Relaxed structures from a DFT study of these cases:
- C on Si's site with added H near the interface of SiO2 on the polar faces of 4H-SiC
- C on Si's site near the interface of SiO2 on the polar faces of 4H-SiC

They can include metastable forms and reference structures, such as a clean host or a free molecule. Learned potentials proposed many of the starting structures, and made any amorphous part.

A periodic cell (C92H9O63Si119, net moment 1 μB), relaxed in HSE06:
283
Lattice="11.0972 0 0 -0.4268 11.089 0 -0.8096 0.6209 25.9901" pbc="T T T"
C 4.053 4.634 0.511
C 3.158 7.623 0.628
C 7.96 1.047 0.745
C 4.931 1.635 0.661
C 0.965 5.3 0.734
C 6.149 6.863 0.708
C 8.267 9.031 0.711
C 10.846 0.114 0.779
C 1.883 2.382 0.774
C 10.011 3.052 0.804
C 7.029 3.891 0.788
C 9.18 6.068 0.813
C 0.176 8.29 0.814
C 5.301 9.818 0.791
C 2.313 10.562 0.771
Si 3.623 2.899 1.245
Si 2.746 5.851 1.18
Si 5.731 5.129 1.3
Si 4.868 8.085 1.336
Si 7.03 10.327 1.283
Si 1.455 0.663 1.392
Si 6.594 2.177 1.362
Si 0.603 3.58 1.4
Si 8.734 4.32 1.402
Si -0.231 6.584 1.446
Si 7.848 7.321 1.355
Si 1.89 8.818 1.35
Si 9.976 9.5 1.387
Si 4.031 11.044 1.371
Si 9.629 1.366 1.512
C 2.748 5.843 3.132
C 6.594 2.154 3.246
C 3.618 2.901 3.17
C 5.726 5.112 3.2
C 7.874 7.319 3.237
C 4.874 8.072 3.22
C 1.903 8.805 3.236
C 7.033 10.315 3.2
C 4.034 11.038 3.247
C 1.466 0.67 3.269
C 9.6 1.391 3.345
C 0.617 3.61 3.276
C 8.734 4.358 3.273
C -0.224 6.571 3.298
C 9.997 9.522 3.266
Si 5.309 3.388 3.848
Si 2.338 4.126 3.831
Si 4.447 6.34 3.827
Si 6.591 8.572 3.836
Si 6.17 0.432 3.866
Si 3.184 1.181 3.859
Si 0.209 1.897 3.931
Si 8.297 2.635 3.902
Si 10.443 4.845 3.903
Si 7.436 5.595 3.86
Si 1.494 7.072 3.857
Si 9.58 7.804 3.892
Si 3.605 9.308 3.866
Si 0.618 10.027 3.882
Si 8.726 10.754 3.907
C 5.314 3.381 5.746
C 2.34 4.125 5.743
C 4.455 6.341 5.729
C 6.593 8.566 5.734
C 6.171 0.423 5.756
C 3.185 1.175 5.756
C 0.201 1.9 5.804
C 8.298 2.636 5.782
C 10.441 4.85 5.782
C 7.443 5.596 5.75
C 1.491 7.074 5.752
C 9.586 7.809 5.771
C 3.608 9.306 5.756
C 0.626 10.031 5.771
C 8.728 10.761 5.786
Si 1.485 0.669 6.4
Si 9.58 1.403 6.401
Si 6.587 2.143 6.388
Si 3.614 2.893 6.386
Si 0.635 3.629 6.397
Si 8.727 4.365 6.388
Si 5.732 5.108 6.365
Si 2.762 5.846 6.383
Si -0.22 6.58 6.381
Si 7.869 7.327 6.363
Si 4.886 8.068 6.361
Si 1.91 8.799 6.388
Si 10.017 9.534 6.393
Si 7.017 10.282 6.388
Si 4.038 11.031 6.385
C 5.733 5.106 8.249
C 7.87 7.333 8.238
C 4.889 8.068 8.246
C 1.487 0.671 8.283
C 9.581 1.406 8.279
C 6.588 2.136 8.274
C 3.618 2.885 8.279
C 0.636 3.63 8.281
C 8.731 4.366 8.268
C 2.76 5.847 8.276
C -0.218 6.582 8.261
C 1.913 8.798 8.277
C 10.024 9.539 8.27
C 7.017 10.286 8.27
C 4.04 11.029 8.278
Si 7.875 0.916 8.921
Si 4.891 1.657 8.942
Si 1.916 2.4 8.917
Si 10.023 3.128 8.896
Si 7.009 3.863 8.871
Si 4.031 4.609 8.907
Si 1.056 5.353 8.916
Si 9.158 6.11 8.86
Si 6.163 6.836 8.866
Si 3.199 7.57 8.911
Si 0.205 8.301 8.902
Si 8.306 9.058 8.873
Si 5.312 9.788 8.899
Si 2.34 10.525 8.908
Si -0.653 11.27 8.898
C 7.001 3.854 10.738
C 9.148 6.125 10.73
C 6.162 6.836 10.742
C 8.313 9.069 10.745
C 7.882 0.911 10.832
C 1.921 2.404 10.812
C 10.021 3.129 10.784
C 4.027 4.609 10.801
C 1.057 5.349 10.819
C 3.215 7.575 10.818
C 0.209 8.289 10.793
C 5.314 9.79 10.789
C 2.342 10.524 10.791
C -0.649 11.275 10.779
C 4.896 1.655 10.874
Si 8.708 4.389 11.277
Si 7.854 7.359 11.343
Si 1.488 0.673 11.395
Si 9.597 1.406 11.441
Si 0.629 3.619 11.442
Si 5.747 5.104 11.359
Si 2.772 5.856 11.446
Si -0.253 6.557 11.416
Si 4.934 8.075 11.448
Si 1.92 8.8 11.412
Si 10.03 9.544 11.373
Si 7.019 10.256 11.413
Si 6.626 2.154 11.479
Si 3.612 2.903 11.492
Si 4.036 10.998 11.469
C 8.664 4.445 13.07
C 1.501 0.667 13.248
C 5.757 5.098 13.21
C 7.754 7.48 13.211
C 10.051 9.538 13.242
C 0.623 3.602 13.346
C 2.798 5.898 13.348
C -0.3 6.519 13.325
C 1.937 8.794 13.283
C 6.991 10.106 13.303
C 9.599 1.387 13.366
C 6.67 2.134 13.427
C 5.119 8.12 13.393
C 4.037 10.98 13.389
C 3.615 2.923 13.454
Si 7.44 5.679 13.779
Si 9.543 7.819 13.797
C 6.684 8.568 13.794
Si 3.181 1.146 13.947
Si 8.441 2.793 13.942
Si 10.299 4.728 13.903
Si 4.585 6.354 13.904
Si 1.425 7.093 13.893
Si 0.657 10.034 13.866
Si 8.72 10.708 13.878
Si 6.188 0.354 13.972
Si 0.237 1.852 13.967
Si 5.386 3.414 13.952
Si 2.284 4.205 14.015
Si 3.642 9.215 14.029
O 6.84 8.55 15.226
C 9.444 3.734 15.298
H 7.531 5.634 15.259
H 1.266 7.176 15.339
O 9.411 7.89 15.42
O 4.777 6.177 15.53
O 0.693 10.193 15.51
O 8.653 10.452 15.506
O 2.965 1.022 15.573
O 0.431 1.625 15.624
O 5.574 3.662 15.572
O 1.981 4.49 15.625
O 3.365 8.921 15.639
O 5.635 11.443 15.588
Si 8.287 8.929 15.963
Si 1.542 0.529 16.192
H 9.42 3.821 16.376
Si 5.2 4.942 16.494
H 10.359 1.702 17.085
Si 2.401 5.129 17.064
O 2.425 6.744 17.072
Si 3.078 8.232 17.095
Si 6.189 0.678 17.15
O 7.416 1.707 17.329
O 3.882 4.561 17.352
O 8.406 8.812 17.54
O 4.852 1.407 17.72
O 6.247 5.311 17.662
O 4.516 8.134 17.811
O 1.226 11.496 17.793
O 6.012 10.347 17.9
O 9.983 1.499 17.95
O 2.096 9.108 18.042
O 1.514 4.58 18.301
Si 8.569 2.106 18.384
O 8.669 3.73 18.505
O 8.872 6.434 18.684
Si 5.517 9.022 18.696
Si 8.276 7.93 18.879
Si 1.474 10.326 18.912
Si 4.534 2.186 19.107
Si 5.843 5.011 19.242
O 6.688 8.014 19.172
O 2.98 2.593 19.252
O 5.476 3.448 19.348
Si 8.648 5.03 19.474
Si 1.879 3.701 19.627
O 0.058 10.025 19.61
H 4.777 5.874 19.74
O 8.139 1.424 19.784
O 4.775 9.522 20.021
O 7.181 5.179 20.14
O 9.043 8.611 20.106
O 0.519 3.002 20.156
O 2.473 10.682 20.157
O 4.948 1.148 20.264
O 9.755 4.821 20.624
Si 10.069 9.668 20.746
Si 4.018 10.77 20.679
O 2.429 4.637 20.861
Si 8.662 1.133 21.275
Si -0.525 3.576 21.266
O 9.221 10.936 21.287
O 9.548 2.423 21.714
O 1.049 6.673 21.748
O -0.281 8.964 22
O 7.344 0.923 22.213
Si 1.648 5.223 22.161
O 4.49 10.703 22.227
O 0.403 4.196 22.462
Si 0.186 7.619 22.735
Si 5.613 11.529 23.07
O 9.972 6.776 23.216
O 2.521 5.478 23.502
O 5.227 1.574 23.853
O 1.14 7.936 24.012
O 8.83 4.459 24.13
O 4.117 3.7 24.243
O 9.756 2.034 24.337
O 5.061 5.997 24.32
O 3.925 8.187 24.28
O 6.67 8.246 24.302
O 6.152 10.644 24.297
O 2.625 1.585 24.385
O 2.375 10.121 24.351
O 8.701 10.383 24.357
O -0.006 11.249 24.353
Si 9.591 5.874 24.492
Si 3.668 5.173 24.611
Si 4.078 2.205 24.767
Si 5.307 7.516 24.832
Si 2.427 8.564 24.765
Si 7.306 9.675 24.847
Si 1.494 11.326 24.921
Si 9.626 11.631 24.907
Si 8.796 3.121 25.072
O -0.098 5.672 25.311
O 7.448 2.14 25.36
O 8.554 6.763 25.372
H 0.991 3.013 25.67
H 6.251 4.499 25.684
H -0.654 8.864 25.71
H 4.463 10.451 25.689

A periodic cell (C92H9O63Si119, net moment 1 μB), relaxed in HSE06:
283
Lattice="11.0972 0 0 -0.4268 11.089 0 -0.8096 0.6209 25.9901" pbc="T T T"
C 4.056 4.631 0.512
C 3.168 7.622 0.645
C 7.96 1.045 0.74
C 4.932 1.63 0.654
C 0.966 5.296 0.732
C 6.153 6.86 0.714
C 8.269 9.029 0.71
C 10.847 0.111 0.777
C 1.882 2.378 0.769
C 10.01 3.05 0.801
C 7.028 3.887 0.788
C 9.18 6.065 0.813
C 0.178 8.286 0.813
C 5.302 9.814 0.788
C 2.314 10.557 0.768
Si 3.623 2.894 1.239
Si 2.747 5.848 1.18
Si 5.732 5.126 1.302
Si 4.873 8.083 1.343
Si 7.03 10.325 1.278
Si 1.455 0.658 1.389
Si 6.593 2.173 1.36
Si 0.602 3.576 1.396
Si 8.732 4.317 1.4
Si -0.231 6.581 1.444
Si 7.85 7.319 1.356
Si 1.89 8.815 1.353
Si 9.977 9.497 1.385
Si 4.03 11.04 1.368
Si 9.628 1.363 1.508
C 2.741 5.837 3.129
C 6.586 2.146 3.242
C 3.612 2.893 3.165
C 5.719 5.106 3.2
C 7.869 7.314 3.237
C 4.87 8.068 3.222
C 1.896 8.8 3.237
C 7.027 10.309 3.194
C 4.027 11.032 3.244
C 1.46 0.664 3.266
C 9.594 1.384 3.34
C 0.611 3.603 3.271
C 8.728 4.352 3.27
C -0.229 6.566 3.295
C 9.991 9.517 3.264
Si 5.3 3.381 3.845
Si 2.332 4.12 3.825
Si 4.438 6.335 3.824
Si 6.584 8.567 3.835
Si 6.162 0.424 3.862
Si 3.176 1.174 3.858
Si 0.202 1.89 3.927
Si 8.289 2.628 3.895
Si 10.437 4.839 3.897
Si 7.429 5.589 3.856
Si 1.488 7.066 3.854
Si 9.574 7.799 3.89
Si 3.597 9.302 3.866
Si 0.61 10.022 3.883
Si 8.717 10.746 3.901
C 5.299 3.371 5.742
C 2.33 4.118 5.735
C 7.429 5.588 5.745
C 4.44 6.335 5.725
C 1.481 7.067 5.747
C 6.578 8.559 5.73
C 6.157 0.409 5.751
C 3.17 1.167 5.758
C 0.188 1.891 5.8
C 8.284 2.625 5.773
C 10.43 4.843 5.774
C 9.574 7.801 5.77
C 3.594 9.298 5.756
C 0.61 10.024 5.774
C 8.713 10.748 5.779
Si 1.469 0.662 6.404
Si 9.566 1.389 6.388
Si 6.572 2.129 6.375
Si 3.598 2.885 6.386
Si 0.626 3.622 6.386
Si 8.715 4.354 6.374
Si 5.715 5.101 6.354
Si 2.748 5.836 6.38
Si -0.228 6.572 6.373
Si 7.853 7.321 6.355
Si 4.871 8.059 6.361
Si 1.894 8.792 6.386
Si 10 9.526 6.396
Si 7.003 10.271 6.389
Si 4.022 11.02 6.384
C 5.708 5.1 8.233
C -0.228 6.576 8.249
C 7.847 7.326 8.225
C 1.462 0.664 8.293
C 9.56 1.384 8.26
C 6.564 2.115 8.256
C 3.595 2.878 8.283
C 0.626 3.623 8.265
C 8.715 4.351 8.252
C 2.74 5.833 8.275
C 4.869 8.056 8.25
C 1.89 8.792 8.274
C 9.999 9.53 8.277
C 6.999 10.272 8.274
C 4.016 11.016 8.276
Si 6.975 3.847 8.83
Si 9.144 6.111 8.824
Si 7.856 0.905 8.914
Si 4.864 1.644 8.934
Si 1.891 2.395 8.927
Si 10.02 3.098 8.858
Si 4.014 4.601 8.912
Si 1.034 5.341 8.918
Si 6.148 6.82 8.866
Si 3.17 7.558 8.904
Si 0.182 8.296 8.902
Si 8.283 9.039 8.887
Si 5.291 9.778 8.9
Si 2.315 10.517 8.912
Si -0.682 11.259 8.91
C 10.024 3.084 10.723
C 6.963 3.83 10.678
C 9.134 6.12 10.672
C 6.145 6.812 10.75
C 7.855 0.9 10.825
C 1.883 2.404 10.832
C 4.013 4.601 10.816
C 1.028 5.339 10.831
C 3.172 7.559 10.801
C 0.177 8.291 10.793
C 8.283 9.039 10.772
C 5.285 9.777 10.791
C 2.308 10.518 10.799
C -0.69 11.266 10.802
C 4.857 1.642 10.859
Si 8.705 4.353 11.093
Si 1.451 0.667 11.407
Si 6.585 2.143 11.444
Si 5.75 5.079 11.365
Si -0.29 6.56 11.401
Si 7.841 7.31 11.366
Si 4.892 8.05 11.412
Si 1.886 8.79 11.413
Si 9.993 9.534 11.395
Si 6.993 10.243 11.417
Si 9.556 1.407 11.463
Si 3.578 2.893 11.494
Si 0.577 3.616 11.466
Si 2.748 5.844 11.453
Si 4.006 10.988 11.465
C 8.695 4.368 12.819
C 5.793 5.051 13.239
C 1.453 0.667 13.264
C -0.359 6.547 13.301
C 7.723 7.419 13.283
C 5.079 8.085 13.332
C 1.9 8.784 13.29
C 10.004 9.546 13.272
C 6.948 10.057 13.318
C 9.522 1.41 13.447
C 6.605 2.123 13.372
C 0.53 3.622 13.423
C 2.785 5.885 13.364
C 6.586 8.515 13.427
C 4.005 10.969 13.39
C 3.559 2.911 13.455
Si 7.574 5.479 13.783
Si 8.314 2.885 13.872
Si 5.332 3.381 13.94
Si 10.151 4.802 13.851
Si 4.609 6.329 13.896
Si 1.385 7.079 13.897
Si 9.495 7.838 13.851
Si 0.618 10.03 13.883
Si 8.66 10.681 13.944
Si 6.158 0.343 13.964
Si 3.142 1.134 13.955
Si 0.186 1.848 13.998
Si 2.236 4.202 14.041
Si 3.62 9.198 14.007
C 8.668 4.42 15.132
H 1.226 7.147 15.347
O 4.896 6.188 15.527
O 9.495 7.901 15.485
O 0.664 10.191 15.528
O 6.075 0.425 15.582
O 2.938 1.011 15.585
O 5.512 3.616 15.566
O 3.393 8.924 15.625
O 8.653 10.429 15.577
O 0.408 1.629 15.655
O 1.997 4.495 15.658
Si 1.519 0.523 16.217
H 8.65 4.454 16.217
O 7.014 8.499 16.193
H 6.764 7.584 16.324
Si 8.569 8.967 16.282
Si 5.215 4.908 16.487
Si 6.231 0.798 17.132
H 10.403 1.767 17.075
Si 2.429 5.154 17.082
O 2.515 6.766 17.064
Si 3.149 8.261 17.1
O 7.46 1.829 17.309
O 3.909 4.581 17.372
O 6.301 5.289 17.62
O 4.893 1.526 17.701
O 4.607 8.223 17.792
O 9.075 8.981 17.804
O 1.22 11.475 17.817
O 10.023 1.56 17.938
O 6.088 10.505 17.922
O 2.138 9.105 18.043
O 1.545 4.626 18.326
Si 8.62 2.181 18.38
O 8.741 3.802 18.516
Si 5.657 9.118 18.63
O 9.001 6.498 18.729
Si 1.517 10.31 18.933
Si 8.518 8.028 18.988
O 6.905 8.167 19.018
Si 4.57 2.242 19.121
Si 5.898 5.061 19.221
O 3.01 2.629 19.278
O 5.492 3.516 19.403
Si 8.718 5.093 19.493
Si 1.908 3.739 19.648
H 4.854 5.979 19.668
O 0.133 9.999 19.698
O 8.196 1.481 19.777
O 4.926 9.55 19.997
O 7.232 5.262 20.111
O 2.569 10.664 20.131
O 5.006 1.169 20.236
O 0.547 3.041 20.175
O 9.124 8.561 20.369
Si 4.114 10.773 20.642
O 9.789 4.863 20.669
O 2.455 4.684 20.874
Si -0.944 9.7 20.864
Si 8.702 1.174 21.274
Si -0.492 3.61 21.292
O 9.283 10.991 21.302
O 9.575 2.464 21.733
O 1.061 6.712 21.773
O -0.182 9.053 22.139
O 7.381 0.947 22.206
Si 1.672 5.262 22.176
O 4.547 10.712 22.202
O 0.44 4.223 22.487
Si 0.212 7.641 22.79
Si 5.648 11.546 23.06
O 9.98 6.8 23.229
O 2.55 5.509 23.51
O 5.241 1.582 23.838
O 8.834 4.462 24.124
O 1.157 7.889 24.083
O 4.113 3.699 24.24
O 9.753 2.033 24.337
O 5.082 5.993 24.33
O 3.938 8.186 24.292
O 6.674 8.251 24.303
O 2.371 10.106 24.348
O 6.175 10.659 24.292
O 2.64 1.571 24.376
O 8.716 10.375 24.358
O 0 11.261 24.351
Si 9.591 5.878 24.49
Si 3.684 5.175 24.619
Si 4.088 2.201 24.758
Si 5.319 7.515 24.839
Si 2.444 8.558 24.79
Si 7.315 9.677 24.846
Si 1.5 11.319 24.917
Si 9.631 11.631 24.906
Si 8.795 3.123 25.068
O -0.102 5.659 25.313
O 7.445 2.145 25.356
O 8.551 6.761 25.372
H 0.989 3.007 25.665
H 6.249 4.496 25.684
H -0.652 8.862 25.71
H 4.463 10.443 25.685

A periodic cell (C92H9O63Si119, charge -1), relaxed in HSE06:
283
Lattice="11.0972 0 0 -0.4268 11.089 0 -0.8096 0.6209 25.9901" pbc="T T T"
C 4.06 4.617 0.504
C 4.939 1.612 0.632
C 3.169 7.616 0.648
C 7.956 1.042 0.734
C 0.963 5.289 0.727
C 6.15 6.852 0.715
C 8.265 9.026 0.704
C 10.844 0.105 0.776
C 1.879 2.37 0.762
C 10.003 3.044 0.797
C 7.025 3.881 0.79
C 9.178 6.059 0.81
C 0.175 8.28 0.811
C 5.301 9.804 0.782
C 2.312 10.551 0.762
Si 3.626 2.879 1.222
Si 2.747 5.838 1.17
Si 5.728 5.119 1.301
Si 4.872 8.076 1.342
Si 1.888 8.809 1.349
Si 7.026 10.319 1.271
Si 1.451 0.651 1.385
Si 6.588 2.164 1.356
Si 0.598 3.568 1.39
Si 8.729 4.311 1.398
Si -0.233 6.574 1.44
Si 7.847 7.315 1.352
Si 9.972 9.491 1.381
Si 4.029 11.031 1.358
Si 9.625 1.357 1.502
C 2.734 5.83 3.123
C 6.577 2.141 3.239
C 3.606 2.884 3.155
C 5.711 5.101 3.199
C 7.861 7.31 3.234
C 4.863 8.063 3.221
C 1.888 8.795 3.235
C 7.018 10.304 3.19
C 4.019 11.025 3.238
C 1.452 0.658 3.263
C 9.585 1.378 3.335
C 0.602 3.597 3.267
C 8.72 4.348 3.268
C -0.237 6.561 3.292
C 9.983 9.511 3.261
Si 5.29 3.374 3.841
Si 2.325 4.112 3.819
Si 4.429 6.33 3.822
Si 6.576 8.563 3.834
Si 6.153 0.418 3.859
Si 3.167 1.168 3.854
Si 0.192 1.885 3.925
Si 8.28 2.623 3.893
Si 10.428 4.834 3.896
Si 7.42 5.585 3.854
Si 1.48 7.061 3.852
Si 9.565 7.794 3.889
Si 3.588 9.298 3.863
Si 0.6 10.016 3.881
Si 8.708 10.741 3.899
C 6.143 0.405 5.747
C 5.285 3.367 5.738
C 2.316 4.114 5.73
C 7.416 5.585 5.742
C 4.424 6.331 5.722
C 1.467 7.063 5.745
C 6.565 8.556 5.728
C 3.156 1.163 5.754
C 0.174 1.888 5.798
C 8.271 2.622 5.771
C 10.418 4.84 5.772
C 9.561 7.798 5.768
C 3.579 9.295 5.753
C 0.595 10.021 5.772
C 8.699 10.745 5.777
Si 1.453 0.659 6.406
Si 9.551 1.385 6.391
Si 6.558 2.125 6.375
Si 3.584 2.881 6.385
Si 0.612 3.62 6.387
Si 8.701 4.352 6.375
Si 5.7 5.098 6.352
Si 2.732 5.832 6.381
Si -0.243 6.569 6.375
Si 7.839 7.318 6.356
Si 4.855 8.057 6.36
Si 1.879 8.789 6.388
Si 9.985 9.523 6.399
Si 6.988 10.268 6.389
Si 4.007 11.017 6.384
C 8.698 4.35 8.25
C 5.688 5.097 8.227
C 7.828 7.325 8.223
C 4.848 8.055 8.245
C 1.442 0.662 8.293
C 9.541 1.381 8.261
C 6.547 2.113 8.253
C 3.575 2.876 8.279
C 0.607 3.622 8.265
C 2.717 5.831 8.275
C -0.249 6.576 8.25
C 1.868 8.789 8.274
C 9.979 9.528 8.278
C 6.981 10.27 8.272
C 3.997 11.014 8.272
Si 6.956 3.846 8.828
Si 9.123 6.111 8.83
Si 7.838 0.902 8.92
Si 4.845 1.643 8.934
Si 1.871 2.394 8.931
Si 10.001 3.095 8.863
Si 3.993 4.599 8.912
Si 1.01 5.341 8.927
Si 6.127 6.819 8.861
Si 3.149 7.557 8.907
Si 0.159 8.294 8.911
Si 8.262 9.038 8.893
Si 5.272 9.776 8.901
Si 2.295 10.515 8.914
Si -0.702 11.256 8.918
C 10.001 3.082 10.725
C 6.941 3.834 10.67
C 9.107 6.124 10.678
C 6.116 6.814 10.735
C 7.833 0.898 10.829
C 1.858 2.404 10.832
C 3.986 4.601 10.811
C 0.995 5.343 10.841
C 3.145 7.559 10.801
C 0.147 8.292 10.8
C 8.255 9.038 10.774
C 5.264 9.775 10.786
C 2.285 10.517 10.797
C -0.715 11.262 10.809
C 4.835 1.642 10.852
Si 8.682 4.353 11.097
Si 1.427 0.665 11.412
Si 6.563 2.148 11.439
Si 5.725 5.082 11.361
Si -0.324 6.567 11.429
Si 7.808 7.308 11.372
Si 4.863 8.048 11.413
Si 1.857 8.79 11.418
Si 9.961 9.531 11.42
Si 6.969 10.244 11.434
Si 9.533 1.406 11.479
Si 3.556 2.893 11.496
Si 0.552 3.616 11.478
Si 2.719 5.844 11.459
Si 3.986 10.987 11.465
C 8.674 4.367 12.818
C 5.764 5.057 13.225
C 1.429 0.665 13.263
C 6.582 2.139 13.349
C -0.401 6.563 13.339
C 7.693 7.394 13.259
C 5.017 8.076 13.306
C 1.862 8.785 13.286
C 9.965 9.544 13.299
C 6.923 10.084 13.32
C 3.537 2.911 13.448
C 0.506 3.623 13.432
C 2.747 5.881 13.362
C 3.984 10.969 13.38
C 9.502 1.415 13.459
C 6.541 8.502 13.704
Si 7.547 5.481 13.78
Si 3.124 1.131 13.948
Si 8.288 2.889 13.874
Si 5.311 3.391 13.932
Si 10.121 4.806 13.863
Si 4.569 6.325 13.893
Si 1.354 7.082 13.91
Si 9.415 7.846 13.899
Si 0.586 10.028 13.891
Si 6.138 0.368 13.956
Si 0.168 1.847 14.008
Si 2.214 4.2 14.048
Si 3.585 9.193 13.996
Si 8.628 10.689 13.984
H 6.539 8.481 14.793
C 8.632 4.425 15.129
H 1.222 7.152 15.362
O 5.512 3.629 15.545
O 4.857 6.171 15.51
O 9.214 7.927 15.509
O 0.652 10.189 15.53
O 6.069 0.516 15.56
O 2.938 1.005 15.573
O 3.377 8.916 15.601
O 8.613 10.463 15.609
O 0.417 1.624 15.658
O 2.002 4.481 15.665
Si 1.53 0.511 16.225
H 8.606 4.464 16.213
Si 8.444 9.045 16.435
Si 5.233 4.919 16.485
O 6.919 8.69 16.741
Si 6.281 0.908 17.11
H 10.428 1.718 17.051
Si 2.454 5.147 17.087
O 2.528 6.753 17.051
Si 3.214 8.237 17.094
O 7.508 1.961 17.26
O 3.933 4.578 17.375
O 6.34 5.242 17.606
O 4.944 1.657 17.667
O 4.68 8.178 17.702
O 9.242 9.001 17.846
O 1.269 11.463 17.815
O 10.048 1.509 17.913
O 6.187 10.678 17.919
O 2.173 9.078 18.008
O 1.58 4.598 18.333
Si 5.973 9.057 18.256
Si 8.676 2.201 18.351
O 8.88 3.81 18.493
O 9.153 6.482 18.718
Si 1.626 10.295 18.922
Si 8.664 8.014 19.006
Si 4.64 2.263 19.139
O 7.074 8.177 19.143
Si 5.967 5.086 19.217
O 3.068 2.613 19.32
O 5.506 3.565 19.481
Si 8.819 5.095 19.472
Si 1.959 3.72 19.654
H 4.961 6.048 19.655
O 5.114 9.522 19.704
O 8.246 1.52 19.757
O 0.269 10.036 19.757
O 7.328 5.254 20.073
O 2.737 10.628 20.051
O 5.13 1.145 20.179
O 0.603 3.013 20.186
O 9.339 8.475 20.392
Si 4.335 10.67 20.444
O 9.846 4.839 20.689
O 2.482 4.688 20.877
Si -0.839 9.696 20.872
Si 8.752 1.156 21.239
Si -0.442 3.58 21.294
O 9.316 10.958 21.258
O 9.642 2.422 21.741
O 1.081 6.704 21.795
O 4.72 10.585 22.043
O 7.445 0.947 22.198
Si 1.693 5.25 22.176
O -0.107 9.09 22.198
O 0.477 4.199 22.5
Si 0.234 7.644 22.8
Si 5.682 11.491 22.971
O 9.992 6.811 23.233
O 2.576 5.476 23.515
O 5.192 1.493 23.738
O 8.827 4.464 24.12
O 1.171 7.855 24.112
O 4.185 3.678 24.243
O 9.734 2.028 24.346
O 5.098 5.987 24.333
O 3.945 8.184 24.297
O 6.68 8.243 24.31
O 2.368 10.099 24.346
O 6.189 10.661 24.264
O -0.001 11.273 24.349
O 2.636 1.576 24.374
O 8.727 10.361 24.363
Si 9.593 5.878 24.48
Si 3.712 5.148 24.612
Si 4.114 2.163 24.713
Si 5.324 7.51 24.838
Si 2.45 8.552 24.792
Si 7.315 9.677 24.834
Si 1.5 11.319 24.907
Si 9.628 11.627 24.903
Si 8.777 3.124 25.06
O 7.412 2.161 25.349
O -0.107 5.64 25.312
O 8.555 6.757 25.37
H 0.98 2.997 25.659
H 6.245 4.49 25.687
H -0.657 8.856 25.707
H 4.466 10.434 25.678
